Relaxed structures from a DFT study of these cases:
- a C vacancy near the interface of SiO2 on the polar faces of 4H-SiC
- a C vacancy with 4 N in place of 4 Si beside it near the interface of SiO2 on the polar faces of 4H-SiC

They can include metastable forms and reference structures, such as a clean host or a free molecule. Learned potentials proposed many of the starting structures, and made any amorphous part.

A periodic cell (C90H8N4O63Si116, charge -2), relaxed in r2SCAN:
281
Lattice="11.0972 0 0 -0.4268 11.089 0 -0.8096 0.6209 25.9901" pbc="T T T"
C 4.047 4.661 0.498
C 4.927 1.658 0.644
C 3.158 7.657 0.625
C 7.948 1.068 0.747
C 0.958 5.326 0.731
C 6.144 6.891 0.699
C 8.264 9.059 0.702
C 10.839 0.143 0.766
C 1.871 2.41 0.758
C 9.997 3.078 0.784
C 7.02 3.919 0.776
C 9.172 6.096 0.814
C 0.173 8.321 0.804
C 5.294 9.847 0.785
C 2.307 10.594 0.76
Si 3.613 2.924 1.232
Si 2.74 5.883 1.173
Si 5.724 5.157 1.297
Si 4.866 8.117 1.339
Si 7.023 10.35 1.285
Si 1.448 0.693 1.393
Si 6.585 2.205 1.359
Si 0.589 3.604 1.392
Si 8.723 4.347 1.396
Si -0.237 6.616 1.439
Si 7.841 7.352 1.357
Si 1.886 8.852 1.35
Si 9.973 9.532 1.388
Si 4.024 11.074 1.372
Si 9.621 1.394 1.508
C 2.738 5.882 3.116
C 6.582 2.185 3.24
C 3.604 2.932 3.151
C 5.715 5.144 3.191
C 7.866 7.353 3.235
C 4.871 8.108 3.217
C 1.9 8.845 3.233
C 7.029 10.343 3.198
C 4.027 11.073 3.248
C 1.46 0.704 3.271
C 9.593 1.418 3.338
C 0.599 3.635 3.263
C 8.722 4.386 3.262
C -0.232 6.607 3.287
C 9.994 9.557 3.266
Si 5.288 3.42 3.847
Si 2.321 4.165 3.815
Si 4.438 6.377 3.83
Si 6.167 0.46 3.873
Si 3.177 1.219 3.875
Si 8.289 2.662 3.907
Si 10.431 4.879 3.899
Si 7.427 5.626 3.861
Si 1.487 7.116 3.86
Si 9.572 7.84 3.901
Si 6.584 8.605 3.856
Si 3.602 9.344 3.882
Si 0.616 10.063 3.902
Si 8.72 10.784 3.921
Si 0.197 1.923 3.952
C 5.278 3.415 5.739
C 2.315 4.174 5.698
C 7.431 5.626 5.741
C 4.444 6.383 5.723
C 1.485 7.133 5.745
C 6.178 0.449 5.755
C 3.185 1.226 5.779
C 0.187 1.92 5.831
C 8.284 2.657 5.781
C 10.424 4.892 5.765
C 9.577 7.849 5.775
C 6.588 8.603 5.751
C 3.615 9.352 5.77
C 0.629 10.072 5.791
C 8.725 10.786 5.795
Si 6.557 2.175 6.375
Si 3.572 2.958 6.396
Si 0.62 3.671 6.389
Si 8.713 4.387 6.385
Si 5.717 5.139 6.36
Si 2.742 5.888 6.376
Si -0.222 6.623 6.381
Si 7.858 7.356 6.383
Si 4.883 8.102 6.396
Si 1.924 8.855 6.427
Si 10.02 9.57 6.429
Si 7.026 10.313 6.44
Si 4.052 11.082 6.411
Si 1.498 0.702 6.454
Si 9.553 1.416 6.451
N 3.452 3.069 8.14
C 0.621 3.666 8.242
C 8.702 4.348 8.245
C 5.699 5.09 8.222
C 2.74 5.883 8.243
C -0.211 6.636 8.241
C 7.858 7.341 8.246
C 9.534 1.396 8.329
C 6.449 2.063 8.268
C 4.895 8.082 8.278
C 1.978 8.889 8.316
C 10.053 9.579 8.303
C 7.063 10.287 8.33
C 4.219 11.168 8.325
C 1.567 0.72 8.352
Si 3.989 4.597 8.846
Si 9.16 6.13 8.837
C 5.523 1.12 8.913
Si 1.959 2.496 8.898
Si 10.029 3.117 8.869
Si 6.954 3.843 8.869
Si 1.04 5.385 8.899
Si 6.15 6.818 8.926
Si 3.197 7.579 8.944
Si 0.248 8.359 8.933
Si 8.34 9.053 8.927
Si -0.196 0.229 8.962
Si 5.4 9.769 8.998
Si 2.491 10.607 9.043
Si 7.754 0.924 9.116
N 7.068 4.063 10.559
C 10.042 3.117 10.712
C 3.999 4.473 10.697
C 9.182 6.14 10.673
N 5.547 9.582 10.724
C 2.05 2.621 10.771
C 1.026 5.386 10.781
C 6.118 6.78 10.807
C 3.199 7.526 10.814
C 0.25 8.342 10.809
C 8.358 9.041 10.802
C -0.564 11.345 10.84
C 2.485 10.608 10.976
C 7.84 0.95 11.075
Si 8.719 4.372 11.071
Si 5.756 4.965 11.343
N 3.044 3.55 11.441
Si 0.631 3.672 11.44
Si -0.236 6.601 11.386
Si 7.863 7.272 11.387
Si 10.076 9.577 11.411
Si 1.635 0.839 11.471
Si 9.634 1.463 11.518
Si 2.765 5.681 11.451
Si 4.849 8.106 11.481
Si 2.002 8.774 11.49
Si 7.027 10.196 11.453
C 6.734 1.384 12.047
C 3.511 10.267 11.972
C 8.751 4.324 12.788
C 5.832 4.95 13.219
C 1.503 0.678 13.315
C 6.752 2.132 13.267
C -0.272 6.515 13.282
C 7.904 7.221 13.283
C 10.006 9.545 13.266
C 7.004 10.158 13.315
C 3.868 10.868 13.276
C 0.594 3.6 13.387
C 2.803 5.79 13.356
C 4.932 7.981 13.406
C 1.839 8.722 13.357
C 9.619 1.434 13.48
Si 5.638 11.406 13.678
Si 10.231 4.779 13.806
Si 7.64 5.386 13.773
Si 9.602 7.784 13.831
Si 8.425 2.889 13.879
Si 4.567 6.198 13.867
Si 1.433 6.99 13.91
Si 0.602 10.013 13.898
Si 8.703 10.748 13.926
Si 0.265 1.864 14.022
C 3.624 2.85 14.033
Si 5.344 3.287 14.001
Si 6.657 8.441 13.979
Si 3.54 9.102 14.038
Si 3.183 1.134 14.068
Si 2.311 4.104 14.067
C 8.784 4.416 15.113
O 5.968 0.429 15.364
H 1.274 7.051 15.36
O 4.82 6.065 15.503
O 9.547 7.917 15.467
O 5.866 3.61 15.587
O 6.992 8.483 15.621
O 0.524 10.136 15.555
O 8.682 10.486 15.562
O 2.995 0.633 15.653
O 0.51 1.639 15.695
O 1.816 4.533 15.651
O 3.34 8.823 15.67
Si 8.489 8.966 16.116
Si 1.513 0.42 16.239
H 8.776 4.454 16.198
Si 5.245 4.818 16.456
Si 6.167 0.69 16.937
Si 2.407 5.038 17.05
H 10.436 1.732 17.084
Si 3.085 8.149 17.12
O 7.446 1.656 17.198
O 3.887 4.387 17.246
O 2.49 6.65 17.159
O 4.886 1.432 17.637
O 6.221 5.307 17.658
O 8.797 8.927 17.687
O 5.995 10.344 17.689
O 4.533 8.089 17.826
O 10.003 1.517 17.925
O 1.173 11.423 17.856
O 2.086 9.02 18.069
Si 8.552 2.08 18.292
O 1.556 4.516 18.338
O 8.619 3.708 18.453
O 8.93 6.417 18.644
Si 5.588 9.039 18.559
Si 8.407 7.936 18.893
Si 1.485 10.244 18.934
Si 4.58 2.164 19.047
O 6.802 8.061 18.994
Si 5.853 5.006 19.228
O 3.021 2.533 19.28
O 5.503 3.435 19.347
Si 8.658 5.01 19.416
Si 1.913 3.636 19.646
O 8.123 1.391 19.707
O 0.084 9.934 19.674
H 4.782 5.851 19.752
O 4.936 9.551 19.941
O 7.205 5.201 20.112
O 2.534 10.598 20.147
O 5.007 1.115 20.197
O 0.556 2.926 20.188
O 9.072 8.486 20.255
O 9.783 4.781 20.554
Si 4.092 10.734 20.612
Si 10.075 9.625 20.799
O 2.434 4.589 20.894
Si 8.64 1.115 21.205
Si -0.525 3.541 21.236
O 9.199 10.911 21.252
O 9.52 2.403 21.671
O 1.046 6.668 21.753
O -0.257 9.004 22.091
O 7.333 0.92 22.169
Si 1.627 5.202 22.163
O 4.516 10.665 22.181
O 0.364 4.19 22.456
Si 0.197 7.617 22.755
Si 5.607 11.523 23.032
O 9.964 6.782 23.199
O 2.495 5.457 23.512
O 5.198 1.568 23.8
O 1.154 7.911 24.036
O 8.802 4.482 24.105
O 4.155 3.723 24.239
O 9.74 2.062 24.315
O 5.045 6.032 24.297
O 3.929 8.233 24.27
O 6.667 8.271 24.286
O 2.352 10.143 24.329
O 8.698 10.408 24.338
O 6.149 10.671 24.285
O -0.014 11.286 24.334
O 2.618 1.618 24.368
Si 9.574 5.889 24.48
Si 3.664 5.187 24.608
Si 4.083 2.221 24.749
Si 5.304 7.546 24.825
Si 2.428 8.591 24.769
Si 7.303 9.701 24.84
Si 1.486 11.358 24.91
Si 9.618 11.661 24.894
Si 8.774 3.146 25.054
O 7.422 2.167 25.332
O -0.109 5.68 25.29
O 8.54 6.791 25.352
H 0.971 3.038 25.654
H 6.241 4.523 25.672
H -0.657 8.899 25.698
H 4.456 10.485 25.683

A periodic cell (C90H8N4O63Si116, charge -4), relaxed in r2SCAN:
281
Lattice="11.0972 0 0 -0.4268 11.089 0 -0.8096 0.6209 25.9901" pbc="T T T"
C 4.049 4.662 0.5
C 4.932 1.66 0.647
C 3.159 7.659 0.626
C 7.951 1.072 0.749
C 0.961 5.328 0.732
C 6.145 6.894 0.701
C 8.266 9.063 0.702
C 10.845 0.147 0.768
C 1.875 2.412 0.761
C 10.002 3.082 0.781
C 7.023 3.921 0.777
C 9.174 6.1 0.811
C 0.177 8.325 0.804
C 5.298 9.85 0.787
C 2.311 10.597 0.764
Si 3.617 2.924 1.246
Si 2.743 5.885 1.183
Si 5.727 5.159 1.308
Si 4.867 8.122 1.349
Si 7.026 10.355 1.3
Si 1.453 0.697 1.406
Si 6.59 2.208 1.373
Si 0.593 3.606 1.4
Si 8.726 4.351 1.402
Si -0.234 6.619 1.444
Si 7.845 7.354 1.363
Si 1.889 8.855 1.362
Si 9.977 9.536 1.397
Si 4.029 11.076 1.386
Si 9.624 1.398 1.515
C 2.741 5.884 3.116
C 6.587 2.186 3.244
C 3.609 2.933 3.156
C 5.717 5.145 3.192
C 7.869 7.354 3.231
C 4.87 8.112 3.218
C 1.905 8.848 3.236
C 7.031 10.346 3.202
C 1.466 0.706 3.276
C 9.597 1.422 3.337
C 0.602 3.638 3.261
C 8.726 4.389 3.259
C -0.228 6.61 3.285
C 9.998 9.559 3.265
C 4.031 11.077 3.253
Si 2.324 4.165 3.824
Si 4.441 6.38 3.839
Si 6.169 0.463 3.896
Si 3.185 1.218 3.898
Si 8.294 2.664 3.921
Si 5.294 3.42 3.864
Si 10.434 4.881 3.906
Si 7.431 5.627 3.869
Si 1.489 7.119 3.868
Si 9.575 7.843 3.908
Si 6.585 8.603 3.864
Si 3.607 9.35 3.901
Si 0.619 10.065 3.913
Si 8.725 10.789 3.929
Si 0.2 1.925 3.963
C 5.288 3.411 5.742
C 2.32 4.173 5.697
C 7.434 5.625 5.739
C 4.445 6.384 5.721
C 1.488 7.135 5.745
C 6.588 8.596 5.742
C 6.186 0.446 5.767
C 3.198 1.22 5.795
C 0.193 1.921 5.828
C 8.293 2.661 5.781
C 10.429 4.894 5.763
C 9.579 7.849 5.774
C 3.619 9.357 5.783
C 0.632 10.072 5.793
C 8.733 10.787 5.79
Si 6.577 2.169 6.424
Si 3.583 2.956 6.408
Si 0.623 3.67 6.396
Si 8.717 4.385 6.394
Si 5.717 5.139 6.369
Si 2.745 5.888 6.382
Si -0.22 6.624 6.387
Si 7.858 7.356 6.389
Si 4.887 8.103 6.413
Si 1.929 8.858 6.438
Si 10.02 9.573 6.437
Si 7.037 10.306 6.444
Si 1.502 0.705 6.466
Si 9.553 1.415 6.478
Si 4.075 11.081 6.477
N 3.444 3.082 8.137
C 0.619 3.669 8.243
C 8.71 4.356 8.244
C 5.694 5.115 8.221
C 2.738 5.888 8.243
C -0.21 6.638 8.241
C 7.864 7.334 8.246
C 9.542 1.388 8.332
C 6.488 2.123 8.261
C 4.9 8.081 8.284
C 1.976 8.889 8.318
C 10.06 9.577 8.302
C 7.079 10.251 8.292
C 1.558 0.721 8.352
C 4.226 11.138 8.373
Si 6.943 3.849 8.847
Si 3.991 4.6 8.848
Si 9.162 6.124 8.835
Si 1.96 2.494 8.898
Si 10.02 3.098 8.865
Si 1.04 5.384 8.896
Si 6.146 6.825 8.921
Si 3.205 7.586 8.941
Si 0.251 8.361 8.933
Si 8.342 9.052 8.916
Si -0.208 0.241 8.956
C 5.606 1.09 9.049
Si 5.404 9.807 8.979
Si 2.494 10.625 9.034
Si 7.586 0.888 9.112
N 7.064 4.075 10.544
C 10.038 3.116 10.709
C 3.991 4.486 10.698
C 9.184 6.135 10.672
N 5.56 9.58 10.715
C 2.044 2.614 10.769
C 1.029 5.384 10.779
C 6.119 6.783 10.803
C 3.199 7.533 10.812
C 0.249 8.337 10.808
C 8.36 9.034 10.795
C -0.573 11.343 10.837
C 2.468 10.602 10.973
C 7.832 0.936 11.075
Si 8.71 4.366 11.06
Si 5.754 4.966 11.329
N 3.065 3.519 11.449
Si 0.632 3.665 11.428
Si 2.769 5.692 11.439
Si -0.237 6.597 11.379
Si 7.864 7.274 11.376
Si 10.071 9.575 11.401
Si 1.626 0.834 11.46
Si 9.609 1.454 11.496
Si 4.857 8.117 11.465
Si 2.001 8.783 11.481
Si 7.031 10.207 11.451
C 6.698 1.352 12.017
C 3.51 10.279 11.963
C 8.739 4.313 12.78
C 5.822 4.965 13.213
C 1.504 0.68 13.315
C 6.723 2.12 13.292
C 2.8 5.794 13.349
C -0.275 6.508 13.279
C 7.904 7.218 13.28
C 10.009 9.541 13.262
C 7.019 10.149 13.321
C 3.872 10.88 13.267
C 0.591 3.598 13.383
C 4.933 7.989 13.399
C 1.837 8.72 13.352
C 9.613 1.431 13.472
Si 6.088 0.338 13.643
Si 10.219 4.767 13.794
Si 7.633 5.382 13.76
Si 9.601 7.78 13.82
Si 8.393 2.869 13.861
Si 4.564 6.208 13.852
Si 1.431 6.99 13.9
Si 0.603 10.012 13.887
Si 8.703 10.746 13.915
Si 0.255 1.862 14.006
Si 5.353 3.292 13.98
Si 2.315 4.101 14.045
Si 6.659 8.445 13.971
Si 3.544 9.119 14.008
Si 3.191 1.142 14.063
C 3.629 2.859 14.07
C 8.773 4.406 15.101
O 5.942 0.375 15.369
H 1.274 7.052 15.352
O 4.801 6.073 15.501
O 9.549 7.913 15.464
O 5.873 3.62 15.587
O 1.811 4.541 15.646
O 6.991 8.477 15.625
O 0.523 10.129 15.552
O 8.69 10.486 15.563
O 2.991 0.631 15.655
O 0.494 1.634 15.693
O 3.343 8.825 15.658
Si 8.489 8.964 16.099
Si 1.506 0.419 16.22
H 8.765 4.45 16.187
Si 5.238 4.823 16.438
Si 6.152 0.676 16.916
H 10.421 1.706 17.047
Si 2.408 5.044 17.035
Si 3.087 8.152 17.097
O 7.426 1.651 17.197
O 2.488 6.655 17.171
O 3.887 4.396 17.255
O 4.876 1.423 17.635
O 6.212 5.314 17.653
O 8.793 8.923 17.68
O 5.997 10.353 17.718
O 4.53 8.093 17.825
O 1.162 11.424 17.848
O 9.996 1.528 17.905
O 2.093 9.021 18.065
Si 8.542 2.075 18.273
O 1.558 4.522 18.335
O 8.604 3.702 18.458
O 8.922 6.412 18.645
Si 5.584 9.038 18.559
Si 8.401 7.935 18.882
Si 1.486 10.247 18.916
Si 4.577 2.161 19.036
O 6.798 8.062 19.005
Si 5.84 5.005 19.213
O 3.019 2.531 19.284
O 5.497 3.433 19.346
Si 8.642 5.006 19.412
Si 1.913 3.641 19.636
O 8.13 1.387 19.698
O 0.089 9.932 19.671
H 4.771 5.845 19.75
O 4.927 9.539 19.949
O 7.189 5.201 20.108
O 2.531 10.604 20.139
O 5.006 1.115 20.192
O 0.553 2.933 20.18
O 9.075 8.48 20.245
O 9.766 4.777 20.555
Si 4.089 10.734 20.605
Si 10.077 9.619 20.788
O 2.432 4.586 20.894
Si 8.641 1.11 21.195
Si -0.53 3.541 21.229
O 9.197 10.904 21.245
O 9.525 2.395 21.665
O 1.048 6.664 21.753
O -0.257 8.998 22.084
O 7.331 0.92 22.158
Si 1.628 5.198 22.164
O 4.511 10.673 22.177
O 0.36 4.188 22.45
Si 0.2 7.615 22.756
Si 5.606 11.527 23.03
O 9.967 6.78 23.197
O 2.494 5.449 23.512
O 5.199 1.574 23.796
O 1.161 7.913 24.03
O 8.81 4.48 24.099
O 4.157 3.724 24.238
O 9.741 2.063 24.315
O 5.039 6.038 24.293
O 3.929 8.239 24.269
O 6.663 8.278 24.286
O 2.347 10.145 24.329
O 8.698 10.415 24.337
O 6.153 10.674 24.275
O -0.01 11.293 24.335
O 2.625 1.617 24.369
Si 9.577 5.889 24.483
Si 3.664 5.187 24.618
Si 4.088 2.224 24.759
Si 5.302 7.55 24.834
Si 2.43 8.594 24.778
Si 7.304 9.707 24.847
Si 1.488 11.361 24.921
Si 9.621 11.665 24.904
Si 8.777 3.148 25.06
O 7.422 2.173 25.328
O -0.104 5.689 25.286
O 8.539 6.792 25.346
H 0.978 3.038 25.657
H 6.242 4.522 25.674
H -0.652 8.905 25.699
H 4.459 10.49 25.686

A periodic cell (C90H8N4O63Si116, charge +4), relaxed in r2SCAN:
281
Lattice="11.0972 0 0 -0.4268 11.089 0 -0.8096 0.6209 25.9901" pbc="T T T"
C 4.041 4.66 0.512
C 3.152 7.653 0.638
C 7.941 1.069 0.742
C 4.915 1.655 0.651
C 0.948 5.324 0.733
C 6.141 6.892 0.716
C 8.26 9.054 0.718
C 10.829 0.138 0.779
C 1.862 2.408 0.77
C 9.988 3.075 0.802
C 7.009 3.917 0.796
C 9.169 6.09 0.819
C 0.167 8.317 0.823
C 5.283 9.842 0.796
C 2.297 10.589 0.77
Si 3.606 2.924 1.214
Si 2.737 5.885 1.166
Si 6.569 2.2 1.343
Si 5.713 5.162 1.291
Si 4.856 8.113 1.335
Si 1.881 8.849 1.346
Si 7.012 10.349 1.264
Si 1.433 0.686 1.378
Si 0.578 3.602 1.386
Si 8.715 4.341 1.396
Si -0.242 6.62 1.449
Si 7.832 7.356 1.359
Si 9.961 9.529 1.384
Si 4.011 11.071 1.355
Si 9.611 1.39 1.5
C 2.728 5.87 3.147
C 3.594 2.923 3.172
C 5.702 5.144 3.212
C 4.855 8.104 3.239
C 7.009 10.338 3.208
C 1.437 0.694 3.278
C 6.567 2.177 3.251
C 0.594 3.631 3.285
C 8.71 4.382 3.286
C -0.243 6.596 3.311
C 7.853 7.345 3.255
C 1.884 8.833 3.257
C 9.976 9.547 3.281
C 4.011 11.064 3.258
C 9.57 1.413 3.353
Si 3.15 1.202 3.831
Si 5.285 3.421 3.815
Si 2.316 4.152 3.807
Si 4.424 6.378 3.83
Si 6.569 8.6 3.845
Si 6.149 0.452 3.851
Si 0.174 1.918 3.93
Si 8.267 2.657 3.891
Si 10.421 4.868 3.9
Si 7.412 5.623 3.861
Si 1.477 7.099 3.861
Si 9.558 7.83 3.898
Si 3.584 9.339 3.867
Si 0.592 10.052 3.888
Si 8.698 10.774 3.909
C 6.141 0.446 5.784
C 3.142 1.198 5.774
C 0.149 1.915 5.829
C 8.25 2.653 5.808
C 5.281 3.417 5.753
C 2.321 4.144 5.766
C 10.42 4.865 5.795
C 7.411 5.619 5.772
C 4.429 6.391 5.759
C 1.476 7.096 5.777
C 9.561 7.827 5.791
C 6.566 8.598 5.763
C 3.583 9.348 5.801
C 0.595 10.055 5.803
C 8.688 10.774 5.806
Si 6.534 2.167 6.335
Si 3.594 2.907 6.275
Si 4.008 11.075 6.348
Si 1.431 0.693 6.411
Si 9.518 1.405 6.418
Si 0.611 3.639 6.389
Si 8.7 4.384 6.38
Si 5.694 5.158 6.36
Si 2.747 5.87 6.391
Si -0.24 6.6 6.379
Si 7.84 7.353 6.374
Si 4.87 8.122 6.403
Si 1.883 8.826 6.405
Si 9.98 9.55 6.411
Si 6.991 10.298 6.427
C 1.44 0.717 8.331
C 9.455 1.409 8.315
N 3.75 2.741 8.27
C 0.681 3.621 8.285
C 8.694 4.342 8.263
C 5.664 5.141 8.268
C 2.762 5.801 8.308
C -0.228 6.593 8.261
C 7.83 7.348 8.259
C 4.86 8.174 8.325
C 1.919 8.837 8.303
C 9.987 9.557 8.304
C 6.978 10.309 8.342
C 4.462 0.234 8.401
C 6.276 2.118 8.363
C 4.863 1.667 8.473
Si 9.135 6.128 8.842
Si 1.963 2.398 8.943
Si 10.019 3.095 8.865
Si 6.925 3.911 8.852
Si 4.026 4.543 8.934
Si 1.033 5.359 8.921
Si 6.126 6.893 8.917
Si 3.192 7.584 8.935
Si 0.182 8.323 8.919
Si 8.275 9.057 8.933
Si 10.354 11.291 8.938
Si 7.716 0.929 9.025
Si 5.287 9.93 9.03
Si 2.278 10.586 8.964
N 7.027 4.083 10.558
C 10.033 3.079 10.718
C 9.159 6.118 10.687
N 2.088 10.471 10.7
C 1.039 5.341 10.824
C 6.104 6.844 10.804
C 3.192 7.582 10.829
C 0.189 8.285 10.804
C 8.32 8.999 10.826
C -0.721 11.315 10.818
C 2.111 2.496 10.88
C 3.942 4.374 10.877
C 7.696 0.908 10.995
C 5.304 9.937 10.992
Si 8.696 4.368 11.068
Si 1.488 0.651 11.377
Si 5.782 5.034 11.355
Si -0.276 6.564 11.417
Si 7.867 7.261 11.43
Si 1.878 8.829 11.389
Si 10.028 9.535 11.432
Si 9.502 1.437 11.517
Si 0.576 3.641 11.466
Si 2.727 5.852 11.466
Si 4.879 8.117 11.526
N 3.329 3.131 11.569
Si 7.101 10.183 11.56
C 6.458 1.142 11.912
C 5.008 11.151 11.917
C 8.704 4.274 12.783
C 3.553 2.909 13.018
C 1.503 0.626 13.189
C 6.582 1.95 13.228
C 5.841 5 13.188
C 1.921 8.794 13.246
C 4.209 10.985 13.239
C 2.801 5.836 13.342
C -0.276 6.486 13.314
C 7.914 7.199 13.322
C 10.059 9.513 13.293
C 0.557 3.586 13.377
C 4.96 8.005 13.434
C 7.105 10.171 13.441
C 9.595 1.399 13.461
Si 3.214 1.108 13.73
Si 5.329 3.308 13.716
Si 8.326 2.798 13.814
Si 10.153 4.737 13.84
Si 7.627 5.369 13.799
Si 4.587 6.232 13.91
Si 1.431 7.077 13.895
Si 9.613 7.769 13.893
Si 0.661 10.013 13.878
Si 0.257 1.831 13.987
Si 2.175 4.23 14.03
Si 3.604 9.182 13.995
Si 8.788 10.71 14.011
Si 6.712 8.447 14.06
Si 5.818 11.402 14.13
C 8.65 4.301 15.118
H 1.309 7.181 15.341
O 3.076 1.065 15.372
O 5.338 3.413 15.355
O 4.88 6.007 15.498
O 9.58 7.902 15.512
O 0.79 10.228 15.495
O 0.557 1.657 15.612
O 1.967 4.465 15.628
O 3.367 8.957 15.605
O 8.813 10.472 15.629
O 7.042 8.494 15.677
O 5.651 11.423 15.702
Si 1.695 0.562 16.16
H 8.631 4.316 16.205
Si 8.543 8.963 16.21
Si 5.186 4.674 16.405
O 2.576 6.706 17.012
Si 2.439 5.096 17.094
Si 3.146 8.237 17.094
H 10.493 1.742 17.166
Si 6.262 0.724 17.265
O 7.474 1.788 17.325
O 3.877 4.397 17.295
O 6.33 4.951 17.492
O 4.616 8.217 17.733
O 1.409 11.494 17.746
O 4.894 1.432 17.776
O 8.829 8.935 17.758
O 10.037 1.425 17.952
O 2.104 9.054 18.015
O 6.164 10.405 17.991
O 1.549 4.583 18.329
Si 8.662 2.129 18.389
O 8.854 3.748 18.462
O 9.017 6.453 18.68
Si 5.636 9.03 18.687
Si 1.526 10.297 18.9
Si 8.45 7.944 18.981
Si 5.918 4.937 19.123
O 6.833 8.011 19.051
Si 4.535 2.164 19.195
O 2.974 2.559 19.306
Si 8.755 5.04 19.446
H 4.89 5.928 19.423
O 5.449 3.441 19.465
O 0.083 10.049 19.575
Si 1.887 3.691 19.674
O 8.17 1.475 19.782
O 7.245 5.175 20.005
O 4.869 9.461 20.023
O 2.537 10.598 20.142
O 0.513 3.008 20.187
O 4.978 1.093 20.308
O 9.118 8.549 20.301
O 9.779 4.848 20.67
Si 4.075 10.69 20.691
Si -0.956 9.706 20.782
O 2.437 4.647 20.888
Si 8.679 1.153 21.28
Si -0.52 3.59 21.311
O 9.268 10.977 21.273
O 9.536 2.45 21.758
O 1.051 6.701 21.757
O -0.154 9.068 22.043
O 7.358 0.9 22.213
Si 1.645 5.249 22.177
O 4.526 10.619 22.248
O 0.408 4.217 22.508
Si 0.209 7.669 22.74
Si 5.619 11.513 23.063
O 9.965 6.853 23.211
O 2.521 5.515 23.519
O 5.2 1.565 23.814
O 8.81 4.508 24.124
O 1.14 7.936 24.054
O 9.74 2.066 24.344
O 4.142 3.725 24.253
O 5.077 6.018 24.335
O 3.931 8.217 24.289
O 6.681 8.263 24.304
O 6.149 10.682 24.343
O -0.018 11.272 24.349
O 2.6 1.627 24.385
O 2.381 10.152 24.356
O 8.704 10.395 24.354
Si 9.58 5.923 24.461
Si 3.676 5.198 24.597
Si 4.073 2.219 24.732
Si 5.312 7.543 24.822
Si 2.43 8.591 24.76
Si 7.308 9.695 24.841
Si 1.484 11.355 24.901
Si 9.614 11.656 24.889
Si 8.771 3.16 25.048
O 7.411 2.182 25.346
O -0.115 5.702 25.309
O 8.558 6.813 25.381
H 0.963 3.04 25.663
H 6.231 4.527 25.69
H -0.661 8.887 25.716
H 4.442 10.471 25.692
